Relaxed structures: P63/mmc Ru(0001) on R-3m Ba2NF(0001)

9 cells of Ru(0001) on 4 of Ba2NF(0001), with [2-1-10] along [1-210]; the film is strained by −1.8% and −1.8% in the plane and +1.0% along its normal. The learned potential PET-MAD placed the film on the substrate, for up to three pairs of terminations. DFT then relaxed up to 6 Å on each side of the interface, with the rest of the substrate held and the rest of the film rigid, and the same atoms of each slab alone.

The interface (Ba32F16N16Ru54), relaxed in r2SCAN+rVV10:
118
Lattice="-7.9535 0 0 3.9768 -6.888 0 0 0 51.84" pbc="T T F"
F -0.02 -4.599 6.793
F -2.008 -1.155 6.793
Ba 1.927 -5.778 8.055
Ba -1.95 -5.724 8.148
Ba -3.938 -2.28 8.148
Ba -0.062 -2.334 8.055
N -2.002 -3.446 9.539
N -3.991 -0.003 9.539
N 3.967 -6.882 9.771
N 1.979 -3.438 9.771
Ba 0.028 -4.571 11.113
Ba -1.96 -1.127 11.113
Ba -4.001 -4.602 11.154
Ba -5.99 -1.158 11.154
F -1.988 -5.74 13.015
F 1.988 -5.74 13.015
F -3.977 -2.296 13.015
F 0 -2.296 13.015
Ba -1.988 -3.444 14.798
Ba 1.988 -3.444 14.798
Ba -3.977 0 14.798
Ba 0 0 14.798
N -3.977 -4.592 16.3
N 0 -4.592 16.3
N -5.965 -1.148 16.3
N -1.988 -1.148 16.3
Ba -1.988 -5.74 17.802
Ba 1.988 -5.74 17.802
Ba -3.977 -2.296 17.802
Ba 0 -2.296 17.802
F -1.988 -3.444 19.585
F 1.988 -3.444 19.585
F -3.977 0 19.585
F 0 0 19.585
Ba -3.977 -4.592 21.367
Ba 0 -4.592 21.367
Ba -5.965 -1.148 21.367
Ba -1.988 -1.148 21.367
N -1.988 -5.74 22.869
N 1.988 -5.74 22.869
N -3.977 -2.296 22.869
N 0 -2.296 22.869
Ba -1.988 -3.444 24.372
Ba 1.988 -3.444 24.372
Ba -3.977 0 24.372
Ba 0 0 24.372
F -3.977 -4.592 26.154
F 0 -4.592 26.154
F -5.965 -1.148 26.154
F -1.988 -1.148 26.154
Ba -2.018 -5.771 27.948
Ba -3.967 -2.303 27.931
Ba 1.972 -5.751 28.011
Ba -0.004 -2.328 28.01
N -1.994 -3.444 29.331
N -3.971 -0.017 29.335
N -5.95 -3.452 29.444
N -3.945 -6.887 29.572
Ba -0.182 -4.716 31.013
Ba -4.021 -4.563 30.989
Ba -5.945 -1.234 30.992
Ba -1.95 -1.143 31.038
F 1.905 -5.595 32.203
F 0.09 -2.468 32.208
Ru -3.5 -5.129 34.414
Ru -0.91 -5.138 34.421
Ru 1.775 -5.149 34.363
Ru -4.836 -2.82 34.41
Ru -2.245 -2.832 34.418
Ru 0.425 -2.806 34.367
Ru -6.171 -0.517 34.422
Ru -3.562 -0.544 34.419
Ru -0.874 -0.525 34.453
Ru -2.202 -5.894 36.48
Ru 0.446 -5.89 36.492
Ru 3.096 -5.891 36.477
Ru -3.532 -3.592 36.486
Ru -0.878 -3.596 36.489
Ru 1.766 -3.602 36.454
Ru -4.853 -1.305 36.496
Ru -2.21 -1.299 36.517
Ru 0.448 -1.305 36.482
Ru -3.546 -5.119 38.62
Ru -0.889 -5.115 38.627
Ru 1.76 -5.116 38.618
Ru -4.877 -2.827 38.626
Ru -2.216 -2.827 38.632
Ru 0.437 -2.827 38.616
Ru -6.198 -0.53 38.625
Ru -3.544 -0.525 38.637
Ru -0.889 -0.525 38.625
Ru -2.193 -5.898 40.809
Ru 0.458 -5.898 40.809
Ru 3.109 -5.898 40.809
Ru -3.519 -3.602 40.809
Ru -0.868 -3.602 40.809
Ru 1.783 -3.602 40.809
Ru -4.845 -1.306 40.809
Ru -2.193 -1.306 40.809
Ru 0.458 -1.306 40.809
Ru -3.519 -5.133 42.973
Ru -0.868 -5.133 42.973
Ru 1.783 -5.133 42.973
Ru -4.845 -2.837 42.973
Ru -2.193 -2.837 42.973
Ru 0.458 -2.837 42.973
Ru -6.17 -0.541 42.973
Ru -3.519 -0.541 42.973
Ru -0.868 -0.541 42.973
Ru -2.192 -5.899 45.047
Ru 0.459 -5.899 45.047
Ru 3.11 -5.899 45.047
Ru -3.518 -3.603 45.047
Ru -0.867 -3.603 45.047
Ru 1.784 -3.603 45.047
Ru -4.844 -1.307 45.047
Ru -2.192 -1.307 45.047
Ru 0.459 -1.307 45.047

The strained slab of P63/mmc Ru(0001) alone (Ru54), relaxed in r2SCAN+rVV10:
54
Lattice="-7.9535 0 0 3.9768 -6.888 0 0 0 24" pbc="T T F"
Ru -3.532 -5.111 6.674
Ru -0.881 -5.111 6.674
Ru 1.77 -5.111 6.674
Ru -4.858 -2.815 6.674
Ru -2.207 -2.815 6.674
Ru 0.445 -2.816 6.674
Ru -6.183 -0.519 6.674
Ru -3.532 -0.519 6.674
Ru -0.881 -0.519 6.674
Ru -2.203 -5.878 8.747
Ru 0.448 -5.878 8.747
Ru 3.099 -5.878 8.747
Ru -3.529 -3.582 8.747
Ru -0.877 -3.582 8.747
Ru 1.774 -3.582 8.747
Ru -4.854 -1.286 8.747
Ru -2.203 -1.286 8.747
Ru 0.448 -1.286 8.747
Ru -3.54 -5.107 10.887
Ru -0.889 -5.107 10.887
Ru 1.762 -5.107 10.887
Ru -4.866 -2.811 10.887
Ru -2.215 -2.811 10.887
Ru 0.437 -2.811 10.887
Ru -6.191 -0.515 10.887
Ru -3.54 -0.515 10.887
Ru -0.889 -0.515 10.887
Ru -2.194 -5.884 13.068
Ru 0.457 -5.884 13.068
Ru 3.108 -5.884 13.068
Ru -3.52 -3.588 13.068
Ru -0.869 -3.588 13.068
Ru 1.783 -3.588 13.068
Ru -4.845 -1.292 13.068
Ru -2.194 -1.292 13.068
Ru 0.457 -1.292 13.068
Ru -3.52 -5.119 15.232
Ru -0.869 -5.119 15.232
Ru 1.782 -5.119 15.232
Ru -4.846 -2.823 15.232
Ru -2.194 -2.823 15.232
Ru 0.457 -2.823 15.232
Ru -6.171 -0.527 15.232
Ru -3.52 -0.527 15.232
Ru -0.869 -0.527 15.232
Ru -2.193 -5.885 17.306
Ru 0.458 -5.885 17.306
Ru 3.109 -5.885 17.306
Ru -3.519 -3.589 17.306
Ru -0.868 -3.589 17.306
Ru 1.784 -3.589 17.306
Ru -4.845 -1.293 17.306
Ru -2.193 -1.293 17.306
Ru 0.458 -1.293 17.306
